Relaxed point defects in Ti2C (Fd-3m)

Each is one defect in a periodic cell, named by the atoms that it adds and removes. Nearby atoms may have rearranged, and its site needn't be the most stable one. Unless it was free, the lattice is the bulk crystal's, which may come from another functional.

One interstitial S atom (C32STi64), relaxed in r2SCAN with the lattice free:
97
Lattice="-8.6379 -0.0249 8.6379 0.025 8.6379 8.6379 -17.2508 17.2509 17.2508" pbc="T T T"
Ti -2.083 2.205 2.213
Ti -4.25 2.097 4.38
Ti -4.331 4.272 6.537
C -6.423 4.351 6.466
Ti -2.106 6.497 6.537
Ti -6.331 2.24 6.567
Ti -6.385 4.269 8.596
Ti -2.103 8.551 8.596
Ti -4.252 6.418 8.7
Ti -8.534 2.037 8.77
Ti -8.569 8.691 10.718
C -4.309 6.475 10.802
C -6.465 8.631 10.791
Ti -8.677 4.224 10.851
Ti -6.413 6.528 10.855
Ti -4.362 8.579 10.855
Ti -8.712 10.878 12.799
Ti -10.727 4.23 12.887
Ti -6.406 8.572 12.899
C -10.823 10.777 12.892
Ti -8.569 6.391 13.018
C -6.465 6.464 12.958
Ti -10.861 8.646 12.974
C -4.298 8.631 12.958
Ti -12.915 10.706 12.97
Ti -12.915 8.643 15.033
Ti -10.915 10.675 15.002
Ti -8.509 13.081 15.002
C -10.823 8.564 15.104
Ti -15.062 10.822 15.149
C -12.988 10.752 15.079
S -8.611 10.777 15.104
Ti -12.996 12.862 15.145
Ti -8.712 8.472 15.205
Ti -12.996 10.818 17.189
Ti -15.031 12.868 17.195
C -12.923 12.922 17.249
C -10.756 15.089 17.249
Ti -8.652 15.162 17.189
Ti -15.157 8.66 17.321
Ti -17.203 10.706 17.29
C -15.099 10.764 17.253
Ti -10.815 12.981 17.308
Ti -12.859 15.025 17.301
C -17.248 17.202 17.291
Ti -15.118 17.284 17.329
Ti -15.163 10.71 19.356
Ti -19.382 10.822 19.437
C -17.273 10.776 19.364
Ti -17.319 12.885 19.437
C -10.756 12.922 19.416
Ti -12.859 12.974 19.352
Ti -10.808 15.025 19.352
C -12.912 15.078 19.405
C -15.072 17.238 19.415
Ti -17.177 17.281 19.383
Ti -15.115 19.344 19.383
Ti -15.015 15.135 19.462
Ti -12.969 17.181 19.462
C -17.224 19.39 19.457
Ti -19.379 12.882 21.491
C -17.248 12.964 21.529
Ti -12.969 15.135 21.508
Ti -15.02 17.186 21.514
Ti -17.294 19.46 21.53
Ti -15.118 13.002 21.611
Ti -17.177 15.056 21.608
C -15.072 15.088 21.565
C -12.922 17.238 21.565
Ti -19.465 17.298 21.625
C -19.398 19.402 21.567
C -17.236 21.564 21.567
C -17.224 15.13 23.717
Ti -15.115 15.056 23.671
C -19.398 17.24 23.729
Ti -21.501 17.304 23.675
Ti -19.435 19.344 23.671
C -21.508 19.414 23.741
Ti -17.178 21.601 23.671
C -15.074 21.564 23.729
C -17.248 23.674 23.741
Ti -15.138 23.667 23.675
Ti -19.334 15.137 23.783
Ti -17.294 17.203 23.787
Ti -19.34 17.172 25.833
Ti -21.582 19.46 25.85
Ti -17.294 23.748 25.85
C -17.236 17.24 25.891
C -23.674 19.389 25.929
C -21.55 21.566 25.893
Ti -19.451 21.618 25.945
C -19.4 23.716 25.893
Ti -21.503 21.623 27.996
C -19.4 21.566 28.043
Ti -19.457 23.669 27.996
Ti -21.613 23.779 30.157
Ti -23.77 21.607 30.263
